Relaxed structures from a DFT study of these cases:
- the reaction O-H* + MoOCl4 → O-MoOCl3* + HCl at a full inhibitor layer of bis(dimethylamino)dimethylsilane (bound by SiMe2(NMe2)2 + H* → SiC4H12N* + C2H7N; 2.1 per nm²), less one molecule per cell, on amorphous SiO2 with 4.1 OH per nm²
- MoOCl4 adsorbed on a full inhibitor layer of bis(dimethylamino)dimethylsilane (bound by SiMe2(NMe2)2 + H* → SiC4H12N* + C2H7N; 2.1 per nm²), less one molecule per cell, on amorphous SiO2 with 4.1 OH per nm²
- the reaction O-[C4H12NSi]* + MoOCl4 → O-MoCl4(O[C4H12NSi])* at a full inhibitor layer of bis(dimethylamino)dimethylsilane (bound by SiMe2(NMe2)2 + H* → SiC4H12N* + C2H7N; 2.1 per nm²), less one molecule per cell, on amorphous SiO2 with 4.1 OH per nm²
- the reaction O-[C4H12NSi]* + MoOCl4 → O-MoCl4(O[C4H12NSi])* at a full inhibitor layer of bis(dimethylamino)dimethylsilane (bound by SiMe2(NMe2)2 + H* → SiC4H12N* + C2H7N; 2.1 per nm²) on amorphous SiO2 with 4.1 OH per nm²
- the reaction O-H* + MoOCl4 → O-MoOCl3* + HCl at a full inhibitor layer of bis(dimethylamino)dimethylsilane (bound by SiMe2(NMe2)2 + H* → SiC4H12N* + C2H7N; 2.1 per nm²) on amorphous SiO2 with 4.1 OH per nm²
- MoOCl4 adsorbed on a full inhibitor layer of bis(dimethylamino)dimethylsilane (bound by SiMe2(NMe2)2 + H* → SiC4H12N* + C2H7N; 2.1 per nm²) on amorphous SiO2 with 4.1 OH per nm²

They can include metastable forms and reference structures, such as a clean host or a free molecule. Learned potentials proposed many of the starting structures, and made any amorphous part.

A slab (C12Cl4H45MoN3O61Si32), relaxed in r2SCAN+rVV10 with the first 34 atoms held:
158
Lattice="12.0481 0 0 -0.1842 12.0409 0 0 0 27.5" pbc="T T F"
H 6.495 8.504 6
H 1.397 2.37 6.221
H 5.891 4.253 6.189
H 11.44 11.547 6.235
O 0.269 11.591 6.618
O 0.771 2.226 6.933
O 8.161 3.645 7.092
H 10.633 4.226 7.212
Si 6.606 3.958 7.436
Si 6.571 8.685 7.449
Si 0.771 0.764 7.654
O 7.192 10.182 7.743
H 2.94 4.14 7.884
Si 9.444 3.98 8.027
O 5.941 2.668 8.148
O 7.549 7.546 8.092
O 5.076 8.57 8.086
O 2.237 0.405 8.21
O 6.488 5.182 8.481
O 9.145 0.083 8.704
O 11.695 0.874 8.784
O 9.067 5.368 8.81
O 3.884 10.753 8.875
O 9.703 2.679 8.951
Si 7.654 6.183 8.968
Si 7.948 10.878 9
Si 3.326 0.06 9.347
Si 10.2 1.178 9.301
Si 4.285 9.267 9.312
O 8.806 9.659 9.647
O 2.968 8.441 9.835
O 6.863 11.426 10.101
O 5.329 9.28 10.562
O 2.308 11.819 10.685
Si 3.007 4.293 9.333
O 3.014 5.89 9.46
O 4.473 1.162 9.661
Si 5.365 2.515 9.667
O 4.375 3.74 9.991
O 1.793 3.606 10.165
O 7.31 6.462 10.518
Si 2.856 7.02 10.571
O 6.535 2.628 10.797
O 10.347 1.1 10.904
Si 9.187 9.472 11.214
O 1.42 6.796 11.287
O 10.671 10.017 11.448
O 11.73 3.257 11.592
O 4.145 7.029 11.571
Si 1.296 3.317 11.685
O 9.01 7.964 11.742
Si 7.092 11.49 11.707
O 9.041 3.158 11.822
Si 4.983 8.393 11.912
O 7.966 0.854 12.021
Si 10.453 2.339 11.957
Si 7.599 2.424 12.008
Si 7.678 7.061 11.966
Si 2.003 0.301 12.128
O 8.149 10.34 12.109
O 1.984 1.933 12.225
O 0.306 11.852 12.321
O 6.412 7.942 12.525
O 1.688 4.582 12.657
Si 1.157 6.125 12.744
Si 11.44 10.604 12.738
O 5.851 11.347 12.737
O 3.992 9.246 12.859
O 8 5.908 13.029
O 0.334 9.378 13.209
O 11.677 6.177 13.289
O 2.732 11.611 13.256
O 10.747 1.767 13.435
O 7.037 2.72 13.501
H 4.81 5.921 13.639
O 1.921 7.165 13.753
O 10.37 11.179 13.829
Si 3.358 10.274 13.939
H 5.078 4.242 14.093
H 7.83 10.142 14.237
Si 1.136 8.499 14.308
Si 5.929 11.296 14.396
Si 10.259 0.628 14.465
C 4.73 5.211 14.463
Si 8.515 5.737 14.562
O 8.698 0.918 14.741
H 3.668 5.126 14.704
O 9.207 4.293 14.762
Si 11.266 6.554 14.842
Si 7.359 1.832 14.855
O 9.679 6.844 14.861
O 2.277 9.489 14.87
O 7.125 10.321 14.869
O 4.53 10.71 14.939
O 6.162 0.754 14.987
O -0.003 7.933 15.309
H 8.79 3.762 15.468
O 7.298 5.987 15.577
O 11.775 5.389 15.808
O 11.059 0.711 15.861
H 1.55 0.772 15.86
Si 5.706 5.783 15.924
H 5.274 8.188 15.893
O 7.488 2.768 16.151
H 4.151 3.315 16.243
H 10.272 9.54 16.183
H 2.609 11.642 16.377
H 6.763 3.44 16.475
C 5.153 7.396 16.639
C 1.895 0.145 16.681
H 8.93 10.543 16.747
H 1.609 3.292 16.778
H -0.015 2.692 17.049
H 2.308 6.203 17.041
H 4.114 7.4 16.971
C 9.954 10.225 16.97
N 5.71 4.454 17.093
N 0.681 11.255 17.086
Si 11.046 11.712 17.136
C 4.518 3.611 17.226
C 0.74 3.377 17.436
Si 0.153 5.127 17.387
H 1.951 9.633 17.429
H 2.195 0.799 17.516
H 5.779 7.667 17.492
O 5.874 10.921 17.55
H 4.774 2.702 17.779
H 3.712 4.12 17.768
C 1.525 6.31 17.797
H 9.434 6.835 17.801
H 1.211 7.354 17.784
H 9.099 4.285 17.886
H 9.908 9.672 17.911
C 1.175 10.209 17.943
H 0.369 9.536 18.24
H 7.106 5.464 18.311
H 11 7.464 18.332
H 1.043 3.055 18.434
C 6.252 4.793 18.415
N 10.851 5.37 18.423
C 10.254 6.69 18.522
H 9.824 1.016 18.639
C 10.816 0.563 18.711
H 10.375 3.341 18.664
C 9.886 4.312 18.654
H 1.964 6.098 18.775
H 6.589 3.884 18.923
H 1.646 10.617 18.858
H 11.539 1.342 18.952
H 5.5 5.285 19.044
Mo 5.656 10.819 19.183
Cl 4.181 0.357 19.518
H 9.845 6.856 19.526
H 10.605 11.899 19.545
H 9.395 4.453 19.624
Cl 4.05 9.237 19.629
Cl 7.217 9.194 19.728
Cl 7.29 0.283 20.148

A slab (C12Cl4H45MoN3O61Si32), relaxed in r2SCAN+rVV10 with the first 34 atoms held:
158
Lattice="12.0481 0 0 -0.1842 12.0409 0 0 0 27.5" pbc="T T F"
H 6.495 8.504 6
H 1.397 2.37 6.221
H 5.891 4.253 6.189
H 11.44 11.547 6.235
O 0.269 11.591 6.618
O 0.771 2.226 6.933
O 8.161 3.645 7.092
H 10.633 4.226 7.212
Si 6.606 3.958 7.436
Si 6.571 8.685 7.449
Si 0.771 0.764 7.654
O 7.192 10.182 7.743
H 2.94 4.14 7.884
Si 9.444 3.98 8.027
O 5.941 2.668 8.148
O 7.549 7.546 8.092
O 5.076 8.57 8.086
O 2.237 0.405 8.21
O 6.488 5.182 8.481
O 9.145 0.083 8.704
O 11.695 0.874 8.784
O 9.067 5.368 8.81
O 3.884 10.753 8.875
O 9.703 2.679 8.951
Si 7.654 6.183 8.968
Si 7.948 10.878 9
Si 3.326 0.06 9.347
Si 10.2 1.178 9.301
Si 4.285 9.267 9.312
O 8.806 9.659 9.647
O 2.968 8.441 9.835
O 6.863 11.426 10.101
O 5.329 9.28 10.562
O 2.308 11.819 10.685
Si 3.009 4.295 9.334
O 3.017 5.891 9.465
O 4.473 1.162 9.661
Si 5.365 2.514 9.667
O 4.377 3.741 9.991
O 1.795 3.608 10.165
O 7.311 6.463 10.518
Si 2.854 7.023 10.574
O 6.534 2.626 10.8
O 10.347 1.095 10.903
Si 9.188 9.474 11.213
O 1.417 6.797 11.287
O 10.672 10.021 11.442
O 11.731 3.253 11.585
O 4.141 7.037 11.576
Si 1.296 3.318 11.683
O 9.015 7.965 11.74
Si 7.093 11.487 11.707
O 9.045 3.158 11.807
Si 4.984 8.397 11.918
O 7.968 0.85 12.019
Si 10.454 2.338 11.951
Si 7.606 2.421 12.003
Si 7.684 7.061 11.964
Si 2.004 0.303 12.128
O 8.15 10.339 12.111
O 1.988 1.936 12.224
O 0.305 11.859 12.313
O 6.415 7.938 12.525
O 1.676 4.584 12.657
Si 1.146 6.127 12.743
Si 11.446 10.605 12.729
O 5.848 11.343 12.733
O 4 9.25 12.876
O 8.022 5.906 13.02
O 0.347 9.38 13.19
O 11.665 6.188 13.287
O 2.725 11.61 13.259
O 10.742 1.768 13.429
H 4.963 5.748 13.388
O 7.066 2.717 13.502
O 1.914 7.163 13.755
O 10.382 11.175 13.829
H 5.157 4.083 13.919
Si 3.353 10.277 13.952
C 4.806 5.069 14.226
Si 1.131 8.501 14.301
H 7.832 10.154 14.29
H 3.727 5.016 14.39
Si 5.917 11.301 14.392
Si 10.271 0.625 14.461
Si 8.516 5.717 14.558
O 8.705 0.89 14.745
O 9.222 4.278 14.751
Si 11.265 6.556 14.845
Si 7.376 1.819 14.852
O 9.673 6.823 14.893
O 2.266 9.493 14.878
O 7.09 10.309 14.885
O 6.161 0.763 14.965
O 4.519 10.73 14.952
O -0.019 7.95 15.297
H 8.81 3.75 15.462
O 7.267 5.935 15.545
Si 5.651 5.686 15.748
H 5.27 8.092 15.676
O 11.08 0.725 15.85
O 11.823 5.399 15.797
H 4.172 3.175 15.925
O 7.506 2.756 16.149
H 1.511 0.8 16.224
H 10.362 9.614 16.239
H 6.754 3.411 16.432
H 3.887 7.302 16.436
C 4.976 7.292 16.362
H 2.295 11.377 16.52
H 8.881 10.503 16.641
H 1.449 3.223 16.924
C 4.449 3.452 16.942
N 5.585 4.379 16.936
C 1.811 0.072 16.976
C 9.9 10.278 16.97
H 11.827 2.727 17.067
Si 10.855 11.848 17.226
H 5.387 7.553 17.34
H 3.575 3.884 17.444
Si 0.06 5.149 17.412
H 2.361 5.972 17.424
H 4.724 2.539 17.479
C 0.54 3.367 17.513
N 0.471 11.47 17.55
H 8.799 4.939 17.585
H 1.261 7.315 17.689
O 6.706 11.788 17.749
H 2.4 0.584 17.758
C 1.446 6.269 17.942
H 9.583 7.248 17.936
H 9.809 9.735 17.914
H 9.857 3.586 18.006
H 1.211 9.545 17.98
H 9.247 1.098 18.285
C 9.56 4.593 18.298
C 5.958 4.742 18.309
H 6.748 5.493 18.302
N 10.699 5.488 18.336
H 0.742 3.03 18.532
Cl 4.171 9.914 18.485
C 0.788 10.422 18.487
C 10.242 0.768 18.6
C 10.308 6.846 18.661
H 11.175 7.508 18.673
H 6.325 3.859 18.843
H 10.819 1.64 18.905
H 5.101 5.146 18.861
H 1.634 6.203 19.016
H -0.1 10.106 19.038
Mo 6.015 11.123 19.097
Cl 7.143 9.102 19.23
H 1.545 10.765 19.207
H 9.082 4.531 19.284
H 10.107 0.13 19.476
Cl 4.696 0.757 19.672
H 9.837 6.886 19.651
Cl 7.24 11.785 20.923

A slab (C12Cl4H45MoN3O61Si32), relaxed in r2SCAN+rVV10 with the first 34 atoms held:
158
Lattice="12.0481 0 0 -0.1842 12.0409 0 0 0 27.5" pbc="T T F"
H 6.495 8.504 6
H 1.397 2.37 6.221
H 5.891 4.253 6.189
H 11.44 11.547 6.235
O 0.269 11.591 6.618
O 0.771 2.226 6.933
O 8.161 3.645 7.092
H 10.633 4.226 7.212
Si 6.606 3.958 7.436
Si 6.571 8.685 7.449
Si 0.771 0.764 7.654
O 7.192 10.182 7.743
H 2.94 4.14 7.884
Si 9.444 3.98 8.027
O 5.941 2.668 8.148
O 7.549 7.546 8.092
O 5.076 8.57 8.086
O 2.237 0.405 8.21
O 6.488 5.182 8.481
O 9.145 0.083 8.704
O 11.695 0.874 8.784
O 9.067 5.368 8.81
O 3.884 10.753 8.875
O 9.703 2.679 8.951
Si 7.654 6.183 8.968
Si 7.948 10.878 9
Si 3.326 0.06 9.347
Si 10.2 1.178 9.301
Si 4.285 9.267 9.312
O 8.806 9.659 9.647
O 2.968 8.441 9.835
O 6.863 11.426 10.101
O 5.329 9.28 10.562
O 2.308 11.819 10.685
Si 3.009 4.294 9.333
O 3.017 5.891 9.459
O 4.473 1.161 9.661
Si 5.366 2.514 9.668
O 4.376 3.74 9.992
O 1.794 3.609 10.164
O 7.31 6.463 10.518
Si 2.857 7.02 10.57
O 6.536 2.625 10.797
O 10.349 1.101 10.904
Si 9.184 9.471 11.214
O 1.421 6.796 11.286
O 10.667 10.021 11.447
O 11.73 3.261 11.59
O 4.145 7.029 11.572
Si 1.297 3.32 11.683
O 9.01 7.963 11.742
Si 7.091 11.49 11.709
O 9.043 3.158 11.825
Si 4.983 8.392 11.912
O 7.969 0.852 12.023
Si 10.455 2.341 11.956
Si 7.601 2.422 12.009
Si 7.678 7.06 11.966
Si 2.001 0.303 12.126
O 8.144 10.336 12.11
O 1.982 1.935 12.223
O 0.304 11.854 12.317
O 6.412 7.943 12.526
O 1.69 4.582 12.657
Si 1.158 6.125 12.744
Si 11.439 10.606 12.734
O 5.85 11.35 12.739
O 3.989 9.244 12.858
O 8.002 5.909 13.028
O 0.334 9.378 13.201
O 11.68 6.178 13.292
O 2.726 11.615 13.255
O 10.754 1.769 13.434
O 7.042 2.719 13.501
H 4.812 5.888 13.639
O 1.924 7.168 13.75
O 10.375 11.181 13.832
Si 3.356 10.277 13.934
H 5.079 4.215 14.114
H 7.795 10.102 14.204
Si 1.136 8.501 14.301
Si 5.929 11.299 14.4
Si 10.262 0.632 14.464
C 4.732 5.188 14.472
Si 8.515 5.74 14.563
H 3.67 5.106 14.715
O 8.707 0.93 14.751
O 9.211 4.299 14.766
Si 11.265 6.557 14.843
Si 7.362 1.838 14.862
O 9.68 6.849 14.858
O 2.271 9.497 14.867
O 7.131 10.328 14.866
O 4.524 10.718 14.933
O 6.169 0.756 14.99
O -0.001 7.938 15.305
H 8.786 3.767 15.468
O 7.297 5.99 15.575
O 11.777 5.396 15.813
O 11.077 0.71 15.857
H 1.558 0.779 15.881
Si 5.706 5.78 15.928
H 5.268 8.181 15.869
O 7.49 2.784 16.148
H 10.334 9.533 16.19
H 4.171 3.295 16.278
H 2.613 11.628 16.382
H 6.764 3.453 16.49
C 5.142 7.397 16.622
C 1.918 0.154 16.697
H 8.961 10.524 16.699
H 1.609 3.305 16.803
H 4.1 7.403 16.944
C 9.981 10.22 16.959
H -0.019 2.704 17.06
N 5.723 4.46 17.107
H 2.297 6.221 17.065
Si 11.033 11.729 17.144
N 0.699 11.298 17.152
C 4.532 3.616 17.256
Si 0.144 5.138 17.396
H 2.25 0.807 17.52
C 0.734 3.388 17.453
H 5.757 7.684 17.479
H 1.926 9.636 17.455
O 5.727 10.913 17.52
H 4.787 2.723 17.834
H 3.721 4.137 17.78
C 1.508 6.326 17.815
H 9.408 6.839 17.805
H 1.189 7.369 17.795
H 9.086 4.274 17.9
H 9.908 9.68 17.906
C 1.185 10.237 17.993
H 7.113 5.495 18.313
H 10.977 7.471 18.324
H 0.368 9.595 18.325
C 6.261 4.822 18.427
N 10.83 5.378 18.418
H 1.028 3.069 18.455
C 10.232 6.697 18.521
H 9.806 1.009 18.646
C 10.803 0.568 18.72
H 10.371 3.349 18.687
C 9.874 4.317 18.666
H 1.941 6.121 18.796
H 1.707 10.641 18.878
H 11.52 1.351 18.967
H 6.597 3.923 18.951
H 5.507 5.325 19.043
Mo 5.61 10.8 19.164
H 9.829 6.864 19.526
H 10.594 11.897 19.549
Cl 4.114 0.314 19.623
H 9.385 4.466 19.635
Cl 7.234 9.195 19.627
Cl 4.051 9.174 19.692
Cl 7.267 0.3 20.059

A slab (C12Cl4H45MoN3O61Si32), relaxed in r2SCAN+rVV10 with the first 34 atoms held:
158
Lattice="12.0481 0 0 -0.1842 12.0409 0 0 0 27.5" pbc="T T F"
H 6.495 8.504 6
H 1.397 2.37 6.221
H 5.891 4.253 6.189
H 11.44 11.547 6.235
O 0.269 11.591 6.618
O 0.771 2.226 6.933
O 8.161 3.645 7.092
H 10.633 4.226 7.212
Si 6.606 3.958 7.436
Si 6.571 8.685 7.449
Si 0.771 0.764 7.654
O 7.192 10.182 7.743
H 2.94 4.14 7.884
Si 9.444 3.98 8.027
O 5.941 2.668 8.148
O 7.549 7.546 8.092
O 5.076 8.57 8.086
O 2.237 0.405 8.21
O 6.488 5.182 8.481
O 9.145 0.083 8.704
O 11.695 0.874 8.784
O 9.067 5.368 8.81
O 3.884 10.753 8.875
O 9.703 2.679 8.951
Si 7.654 6.183 8.968
Si 7.948 10.878 9
Si 3.326 0.06 9.347
Si 10.2 1.178 9.301
Si 4.285 9.267 9.312
O 8.806 9.659 9.647
O 2.968 8.441 9.835
O 6.863 11.426 10.101
O 5.329 9.28 10.562
O 2.308 11.819 10.685
Si 3.006 4.299 9.333
O 3.008 5.894 9.477
O 4.476 1.162 9.662
Si 5.366 2.516 9.673
O 4.374 3.741 9.99
O 1.786 3.61 10.155
O 7.331 6.444 10.531
Si 2.84 7.026 10.586
O 6.529 2.633 10.82
O 10.337 1.098 10.907
Si 9.196 9.474 11.209
O 1.396 6.791 11.296
O 10.681 10.024 11.419
O 11.727 3.261 11.59
O 4.123 7.036 11.597
Si 1.295 3.323 11.676
O 9.014 7.969 11.745
Si 7.098 11.486 11.702
O 9.046 3.158 11.835
Si 4.966 8.405 11.912
Si 10.458 2.335 11.962
Si 7.599 2.434 12.032
Si 7.675 7.075 11.974
Si 2.002 0.311 12.125
O 7.939 0.857 12.06
O 8.169 10.352 12.104
O 1.977 1.941 12.211
O 0.31 11.849 12.326
O 6.409 7.969 12.502
O 1.7 4.58 12.651
Si 11.431 10.604 12.724
O 5.845 11.301 12.704
Si 1.154 6.117 12.76
O 3.95 9.302 12.792
O 7.994 5.968 13.095
O 0.296 9.358 13.195
O 2.744 11.658 13.257
O 10.754 1.775 13.444
O 11.698 6.105 13.384
O 7.094 2.752 13.547
O 1.918 7.181 13.739
O 10.34 11.179 13.792
Si 3.35 10.302 13.914
H 7.874 10.171 14.241
Si 1.133 8.517 14.294
H 4.417 7.116 14.383
Si 5.933 11.265 14.354
Si 10.302 0.618 14.482
Si 8.422 5.916 14.665
O 8.748 0.948 14.796
O 2.26 9.526 14.829
O 7.135 10.304 14.847
O 6.174 0.728 14.91
Si 7.369 1.794 14.857
Si 11.287 6.553 14.919
O 9.708 6.878 14.907
H 5.495 8.43 14.913
O 4.536 10.707 14.915
O 8.933 4.423 15.075
C 4.819 7.648 15.248
O 0.027 7.936 15.32
H 8.218 3.921 15.527
O 7.211 6.338 15.602
O 11.18 0.633 15.823
H 1.693 0.894 15.832
H 3.988 8.112 15.775
H 5.388 4.108 15.969
H 3.87 4.992 15.982
O 11.714 5.435 15.99
O 7.286 2.722 16.189
H 10.578 9.425 16.232
Si 5.75 6.505 16.336
H 2.417 6.653 16.321
H 2.828 11.831 16.266
H 9.867 3.807 16.417
H 2.031 3.538 16.479
C 4.834 4.895 16.483
C 2.078 0.239 16.613
H 9.208 10.451 16.665
H 7.424 8.587 16.942
N 0.928 11.242 16.928
C 10.215 10.147 16.962
Si 11.301 11.648 17.088
H 0.677 2.82 17.34
C 1.918 6.622 17.29
Cl 10.059 2.975 17.424
C 1.402 3.631 17.368
Si 0.61 5.303 17.364
H 2.33 9.772 17.449
H 2.329 0.857 17.489
H 4.651 4.547 17.499
H 1.504 7.609 17.485
Cl 7.689 0.244 17.754
N 6.075 7.262 17.861
C 6.933 8.43 17.901
H 10.119 9.646 17.929
C 1.461 10.285 17.876
H 11.063 7.42 17.967
Mo 7.238 2.488 18.148
H 2.674 6.419 18.052
H 6.365 9.338 18.146
H 0.709 9.532 18.124
H 2.052 3.493 18.235
Cl 7.534 4.748 18.444
O 5.626 2.385 18.511
N 11.676 5.566 18.745
H 7.706 8.308 18.671
C 11.244 0.397 18.755
C 10.888 6.777 18.832
H 1.786 10.761 18.815
H 11.842 1.299 18.895
H 9.815 6.546 18.865
H 10.203 0.625 18.99
H 4.781 6.112 19.037
C 5.371 7.026 19.093
H 4.701 7.862 19.341
H 11.403 11.707 19.497
H 0.006 3.757 19.73
H 11.135 7.354 19.735
C 11.474 4.671 19.857
H 6.08 6.913 19.925
H 10.416 4.386 19.953
Cl 8.219 2.177 20.22
H 11.778 5.142 20.802

A slab (C12Cl4H45MoN3O61Si32), relaxed in r2SCAN+rVV10 with the first 34 atoms held:
158
Lattice="12.0481 0 0 -0.1842 12.0409 0 0 0 27.5" pbc="T T F"
H 6.495 8.504 6
H 1.397 2.37 6.221
H 5.891 4.253 6.189
H 11.44 11.547 6.235
O 0.269 11.591 6.618
O 0.771 2.226 6.933
O 8.161 3.645 7.092
H 10.633 4.226 7.212
Si 6.606 3.958 7.436
Si 6.571 8.685 7.449
Si 0.771 0.764 7.654
O 7.192 10.182 7.743
H 2.94 4.14 7.884
Si 9.444 3.98 8.027
O 5.941 2.668 8.148
O 7.549 7.546 8.092
O 5.076 8.57 8.086
O 2.237 0.405 8.21
O 6.488 5.182 8.481
O 9.145 0.083 8.704
O 11.695 0.874 8.784
O 9.067 5.368 8.81
O 3.884 10.753 8.875
O 9.703 2.679 8.951
Si 7.654 6.183 8.968
Si 7.948 10.878 9
Si 3.326 0.06 9.347
Si 10.2 1.178 9.301
Si 4.285 9.267 9.312
O 8.806 9.659 9.647
O 2.968 8.441 9.835
O 6.863 11.426 10.101
O 5.329 9.28 10.562
O 2.308 11.819 10.685
Si 3.007 4.299 9.333
O 3.011 5.894 9.477
O 4.475 1.162 9.662
Si 5.367 2.516 9.673
O 4.374 3.74 9.99
O 1.786 3.613 10.155
O 7.331 6.444 10.532
Si 2.84 7.026 10.585
O 6.53 2.632 10.819
O 10.34 1.1 10.907
Si 9.193 9.474 11.21
O 1.396 6.791 11.295
O 10.677 10.026 11.421
O 11.726 3.265 11.589
O 4.121 7.037 11.598
Si 1.294 3.325 11.675
O 9.012 7.97 11.747
Si 7.097 11.488 11.702
O 9.046 3.16 11.833
Si 4.966 8.405 11.912
Si 10.457 2.337 11.961
Si 7.6 2.434 12.033
Si 7.674 7.073 11.976
Si 2.001 0.314 12.123
O 7.944 0.858 12.054
O 8.165 10.352 12.105
O 1.976 1.943 12.21
O 0.309 11.851 12.324
O 6.407 7.965 12.506
O 1.701 4.581 12.652
Si 11.429 10.607 12.723
O 5.843 11.306 12.704
Si 1.154 6.117 12.759
O 3.952 9.302 12.796
O 7.996 5.967 13.097
O 0.297 9.36 13.191
O 2.741 11.661 13.256
O 10.756 1.777 13.443
O 11.7 6.107 13.385
O 7.093 2.753 13.544
O 1.919 7.183 13.738
O 10.345 11.181 13.798
Si 3.35 10.307 13.912
H 7.868 10.176 14.242
Si 1.133 8.519 14.289
H 4.379 7.15 14.416
Si 5.931 11.275 14.355
Si 10.297 0.623 14.481
Si 8.423 5.916 14.668
O 8.744 0.946 14.786
O 2.258 9.531 14.828
O 7.125 10.301 14.845
O 6.171 0.736 14.908
Si 7.369 1.804 14.866
Si 11.287 6.556 14.919
O 9.71 6.879 14.909
H 5.479 8.453 14.936
O 4.532 10.715 14.915
O 8.919 4.429 15.093
C 4.802 7.673 15.276
O 0.028 7.94 15.318
H 8.207 3.915 15.554
O 7.21 6.374 15.592
O 11.178 0.644 15.822
H 1.706 0.908 15.829
H 3.986 8.139 15.824
H 3.905 4.977 15.943
H 5.432 4.105 16.039
O 11.719 5.442 15.992
O 7.293 2.743 16.181
H 10.594 9.444 16.221
Si 5.755 6.513 16.325
H 2.437 6.651 16.327
H 2.836 11.838 16.266
H 2.036 3.539 16.447
H 9.856 3.814 16.441
C 4.846 4.906 16.491
C 2.09 0.254 16.611
H 9.218 10.452 16.688
H 7.472 8.579 16.925
N 0.935 11.268 16.939
C 10.232 10.153 16.964
Si 11.297 11.667 17.091
H 0.691 2.824 17.327
C 1.421 3.632 17.345
C 1.925 6.627 17.289
Si 0.625 5.3 17.355
H 2.326 9.78 17.423
H 2.347 0.875 17.484
Cl 10.059 2.992 17.452
H 4.623 4.599 17.512
H 1.5 7.612 17.471
Cl 7.678 0.215 17.74
N 6.08 7.309 17.851
H 11.005 7.37 17.949
C 6.976 8.445 17.884
H 10.159 9.642 17.927
C 1.467 10.295 17.867
H 2.67 6.434 18.065
H 6.432 9.369 18.122
H 0.709 9.549 18.116
Mo 7.19 2.457 18.162
H 2.083 3.492 18.203
O 5.571 2.351 18.485
Cl 7.496 4.748 18.476
N 11.695 5.55 18.744
H 7.738 8.305 18.66
C 11.251 0.412 18.76
H 9.789 6.437 18.836
C 10.849 6.722 18.815
H 1.809 10.76 18.806
H 11.855 1.31 18.896
H 10.211 0.648 18.991
H 4.785 6.174 19.039
C 5.367 7.092 19.082
H 4.694 7.933 19.301
H 11.403 11.72 19.501
H 0.102 3.766 19.742
H 11.057 7.311 19.719
C 11.538 4.659 19.869
H 6.071 7.007 19.918
H 10.493 4.338 19.978
Cl 8.174 2.146 20.242
H 11.837 5.151 20.804
